Relaxed structures from a DFT study of Mo(cyclo[CCHCHCHCH]) adsorbed on Mo/N-terminated β-Mo2N(001)

They can include metastable forms and reference structures, such as a clean host or a free molecule. Learned potentials proposed many of the starting structures, and made any amorphous part.

A slab (C5H4Mo73N36), relaxed in rev-vdW-DF2 with the first 72 atoms held:
118
Lattice="12.0037 0 0 -3.0009 9.0027 0 0 0 27.5" pbc="T T F"
Mo 1.511 1.5 6
Mo 7.512 1.5 6
Mo -1.49 4.501 6
Mo 4.511 4.501 6
Mo 1.51 7.502 6
Mo 7.512 7.502 6
N 0.01 0 6.094
N 6.012 0 6.094
N 3.011 3.001 6.094
N 9.013 3.001 6.094
N 0.01 6.002 6.094
N 6.012 6.002 6.094
Mo 4.511 1.5 6.189
Mo 10.513 1.5 6.189
Mo 1.511 4.501 6.189
Mo 7.512 4.501 6.189
Mo -1.49 7.502 6.189
Mo 4.511 7.502 6.189
Mo 3.011 0 7.997
Mo 9.013 0 7.997
Mo 0.01 3.001 7.997
Mo 6.012 3.001 7.997
Mo 3.011 6.002 7.997
Mo 9.013 6.002 7.997
N 1.511 1.5 8.091
N 7.512 1.5 8.091
N -1.49 4.501 8.091
N 4.511 4.501 8.091
N 1.51 7.502 8.091
N 7.512 7.502 8.091
Mo 0.01 0 8.185
Mo 6.012 0 8.185
Mo 3.011 3.001 8.185
Mo 9.013 3.001 8.185
Mo 0.01 6.002 8.185
Mo 6.012 6.002 8.185
Mo 4.511 1.5 9.993
Mo 10.513 1.5 9.993
Mo 1.511 4.501 9.993
Mo 7.512 4.501 9.993
Mo -1.49 7.502 9.993
Mo 4.511 7.502 9.993
N 3.011 0 10.088
N 9.013 0 10.088
N 0.01 3.001 10.088
N 6.012 3.001 10.088
N 3.011 6.002 10.088
N 9.013 6.002 10.088
Mo 1.511 1.5 10.182
Mo 7.512 1.5 10.182
Mo -1.49 4.501 10.182
Mo 4.511 4.501 10.182
Mo 1.51 7.502 10.182
Mo 7.512 7.502 10.182
Mo 0.01 0 11.99
Mo 6.012 0 11.99
Mo 3.011 3.001 11.99
Mo 9.013 3.001 11.99
Mo 0.01 6.002 11.99
Mo 6.012 6.002 11.99
N 4.511 1.5 12.084
N 10.513 1.5 12.084
N 1.511 4.501 12.084
N 7.512 4.501 12.084
N -1.49 7.502 12.084
N 4.511 7.502 12.084
Mo 3.011 0 12.178
Mo 9.013 0 12.178
Mo 0.01 3.001 12.178
Mo 6.012 3.001 12.178
Mo 3.011 6.002 12.178
Mo 9.013 6.002 12.178
Mo 1.524 1.463 14.131
Mo 7.508 1.516 14.128
N 3.013 2.992 14.053
N 8.999 3 14.05
Mo 10.48 4.502 14.134
N 0.016 5.984 14.053
N 5.995 6.016 14.05
Mo 7.527 7.505 14.136
N -2.99 8.994 14.053
N 3.007 9 14.053
Mo 1.544 4.526 14.246
Mo 4.496 4.507 14.155
Mo 7.507 4.526 14.244
Mo -1.481 7.485 14.246
Mo 1.516 7.496 14.161
Mo 4.466 7.464 14.246
Mo 4.509 1.492 14.258
Mo 10.528 1.516 14.27
Mo 3.006 0.001 15.992
Mo 5.993 2.998 15.978
Mo 0.01 6.043 16.047
Mo 3.006 5.998 15.984
Mo 6.02 5.971 16.041
Mo 9.013 5.985 15.994
Mo 2.991 8.994 16.046
Mo 11.967 0.018 16.096
Mo 0.047 3.023 16.055
Mo 3.048 3.01 16.052
Mo 9.046 2.971 16.093
Mo 5.995 8.999 16.102
N 7.449 1.53 16.248
N 1.583 1.495 16.269
N 4.504 4.522 16.342
N -1.472 4.562 16.28
N 7.523 7.447 16.263
N 1.523 7.496 16.345
Mo 10.66 1.655 17.697
C 9.145 0.156 18.24
H 7.823 1.938 18.715
H 7.913 7.827 18.734
C 8.736 1.383 18.914
C 7.363 8.745 18.924
C 10.708 0.721 19.906
C 9.711 1.726 19.899
H 11.593 0.712 20.54
H 9.704 2.616 20.526

A slab (C5H4Mo73N36), relaxed in rev-vdW-DF2 with the first 72 atoms held:
118
Lattice="12.0037 0 0 -3.0009 9.0027 0 0 0 27.5" pbc="T T F"
Mo 1.511 1.5 6
Mo 7.512 1.5 6
Mo -1.49 4.501 6
Mo 4.511 4.501 6
Mo 1.51 7.502 6
Mo 7.512 7.502 6
N 0.01 0 6.094
N 6.012 0 6.094
N 3.011 3.001 6.094
N 9.013 3.001 6.094
N 0.01 6.002 6.094
N 6.012 6.002 6.094
Mo 4.511 1.5 6.189
Mo 10.513 1.5 6.189
Mo 1.511 4.501 6.189
Mo 7.512 4.501 6.189
Mo -1.49 7.502 6.189
Mo 4.511 7.502 6.189
Mo 3.011 0 7.997
Mo 9.013 0 7.997
Mo 0.01 3.001 7.997
Mo 6.012 3.001 7.997
Mo 3.011 6.002 7.997
Mo 9.013 6.002 7.997
N 1.511 1.5 8.091
N 7.512 1.5 8.091
N -1.49 4.501 8.091
N 4.511 4.501 8.091
N 1.51 7.502 8.091
N 7.512 7.502 8.091
Mo 0.01 0 8.185
Mo 6.012 0 8.185
Mo 3.011 3.001 8.185
Mo 9.013 3.001 8.185
Mo 0.01 6.002 8.185
Mo 6.012 6.002 8.185
Mo 4.511 1.5 9.993
Mo 10.513 1.5 9.993
Mo 1.511 4.501 9.993
Mo 7.512 4.501 9.993
Mo -1.49 7.502 9.993
Mo 4.511 7.502 9.993
N 3.011 0 10.088
N 9.013 0 10.088
N 0.01 3.001 10.088
N 6.012 3.001 10.088
N 3.011 6.002 10.088
N 9.013 6.002 10.088
Mo 1.511 1.5 10.182
Mo 7.512 1.5 10.182
Mo -1.49 4.501 10.182
Mo 4.511 4.501 10.182
Mo 1.51 7.502 10.182
Mo 7.512 7.502 10.182
Mo 0.01 0 11.99
Mo 6.012 0 11.99
Mo 3.011 3.001 11.99
Mo 9.013 3.001 11.99
Mo 0.01 6.002 11.99
Mo 6.012 6.002 11.99
N 4.511 1.5 12.084
N 10.513 1.5 12.084
N 1.511 4.501 12.084
N 7.512 4.501 12.084
N -1.49 7.502 12.084
N 4.511 7.502 12.084
Mo 3.011 0 12.178
Mo 9.013 0 12.178
Mo 0.01 3.001 12.178
Mo 6.012 3.001 12.178
Mo 3.011 6.002 12.178
Mo 9.013 6.002 12.178
N -0.004 6.01 14.037
N 3.016 9.001 14.036
N 12 0.001 14.064
Mo 1.497 1.509 14.143
N 3.02 3.004 14.06
N 9.017 3.004 14.068
N 6.004 5.998 14.077
Mo 1.45 7.545 14.058
Mo 7.529 1.486 14.15
Mo -1.473 4.523 14.185
Mo 1.482 4.456 14.237
Mo 4.479 4.541 14.178
Mo 4.577 7.547 14.244
Mo 7.496 7.501 14.174
Mo 4.509 1.493 14.26
Mo 10.51 1.497 14.273
Mo 7.524 4.508 14.268
Mo -1.468 7.506 14.262
Mo 3.025 0.005 15.973
Mo 6.056 0.026 16.028
Mo -0.001 2.989 15.971
Mo 6.044 2.98 15.993
Mo 2.975 6.01 16.008
Mo 9.025 5.995 15.993
Mo 6.031 8.994 15.993
Mo 2.931 2.913 16.098
Mo 8.979 3.012 16.062
Mo 0.115 5.908 16.133
Mo 6.071 6.038 16.089
Mo -2.968 8.956 16.054
N 1.51 7.569 16.188
N 1.474 1.461 16.334
N 7.556 1.475 16.338
N 4.596 4.444 16.319
N 10.505 4.492 16.334
N 7.549 7.507 16.378
Mo 3.44 4.668 17.993
C 1.192 5.355 18.009
H 0.787 3.12 18.323
C 1.329 4.032 18.61
H 2.07 7.29 18.771
C 1.956 6.215 18.897
C 2.093 4.114 19.821
C 2.488 5.466 19.988
H 2.339 3.283 20.478
H 3.1 5.86 20.797

A slab (C5H4Mo73N36), relaxed in rev-vdW-DF2 with the first 72 atoms held:
118
Lattice="12.0037 0 0 -3.0009 9.0027 0 0 0 27.5" pbc="T T F"
Mo 1.511 1.5 6
Mo 7.512 1.5 6
Mo -1.49 4.501 6
Mo 4.511 4.501 6
Mo 1.51 7.502 6
Mo 7.512 7.502 6
N 0.01 0 6.094
N 6.012 0 6.094
N 3.011 3.001 6.094
N 9.013 3.001 6.094
N 0.01 6.002 6.094
N 6.012 6.002 6.094
Mo 4.511 1.5 6.189
Mo 10.513 1.5 6.189
Mo 1.511 4.501 6.189
Mo 7.512 4.501 6.189
Mo -1.49 7.502 6.189
Mo 4.511 7.502 6.189
Mo 3.011 0 7.997
Mo 9.013 0 7.997
Mo 0.01 3.001 7.997
Mo 6.012 3.001 7.997
Mo 3.011 6.002 7.997
Mo 9.013 6.002 7.997
N 1.511 1.5 8.091
N 7.512 1.5 8.091
N -1.49 4.501 8.091
N 4.511 4.501 8.091
N 1.51 7.502 8.091
N 7.512 7.502 8.091
Mo 0.01 0 8.185
Mo 6.012 0 8.185
Mo 3.011 3.001 8.185
Mo 9.013 3.001 8.185
Mo 0.01 6.002 8.185
Mo 6.012 6.002 8.185
Mo 4.511 1.5 9.993
Mo 10.513 1.5 9.993
Mo 1.511 4.501 9.993
Mo 7.512 4.501 9.993
Mo -1.49 7.502 9.993
Mo 4.511 7.502 9.993
N 3.011 0 10.088
N 9.013 0 10.088
N 0.01 3.001 10.088
N 6.012 3.001 10.088
N 3.011 6.002 10.088
N 9.013 6.002 10.088
Mo 1.511 1.5 10.182
Mo 7.512 1.5 10.182
Mo -1.49 4.501 10.182
Mo 4.511 4.501 10.182
Mo 1.51 7.502 10.182
Mo 7.512 7.502 10.182
Mo 0.01 0 11.99
Mo 6.012 0 11.99
Mo 3.011 3.001 11.99
Mo 9.013 3.001 11.99
Mo 0.01 6.002 11.99
Mo 6.012 6.002 11.99
N 4.511 1.5 12.084
N 10.513 1.5 12.084
N 1.511 4.501 12.084
N 7.512 4.501 12.084
N -1.49 7.502 12.084
N 4.511 7.502 12.084
Mo 3.011 0 12.178
Mo 9.013 0 12.178
Mo 0.01 3.001 12.178
Mo 6.012 3.001 12.178
Mo 3.011 6.002 12.178
Mo 9.013 6.002 12.178
N 3.011 3.001 14.013
N 0.01 0.003 14.055
N 5.997 0.015 14.059
Mo 1.523 1.532 14.13
N 9.012 2.999 14.057
Mo 4.497 4.473 14.128
N 0 6.016 14.055
N 6.023 5.99 14.051
Mo 7.491 1.498 14.16
Mo -1.501 4.508 14.167
Mo 1.493 4.509 14.249
Mo 7.552 4.533 14.244
Mo -1.532 7.464 14.241
Mo 1.513 7.533 14.171
Mo 4.516 7.479 14.245
Mo 7.526 7.489 14.163
Mo 4.508 1.513 14.301
Mo 10.533 1.515 14.258
Mo -0.006 3.001 15.98
Mo 0.016 5.983 16.044
Mo 3.015 5.994 15.977
Mo 6.009 6.047 16.046
Mo 9.014 5.995 15.992
Mo 6.04 8.999 15.981
Mo 3.022 0.019 16.059
Mo 6 2.974 16.071
Mo 9.037 2.996 16.051
Mo 3.095 8.927 16.12
Mo 8.991 8.982 16.05
N 1.45 1.501 16.241
Mo 3.025 2.982 16.16
N 4.529 4.543 16.24
N 7.599 1.48 16.291
N -1.496 4.511 16.347
N 1.513 7.43 16.313
N 7.527 7.487 16.347
Mo 4.616 1.368 17.689
C 3.144 2.877 18.322
H 1.824 1.095 18.78
H 4.96 4.157 18.757
C 2.74 1.646 18.98
C 4.39 3.254 18.965
C 3.744 1.261 19.921
C 4.758 2.249 19.913
H 3.747 0.356 20.525
H 5.667 2.229 20.512
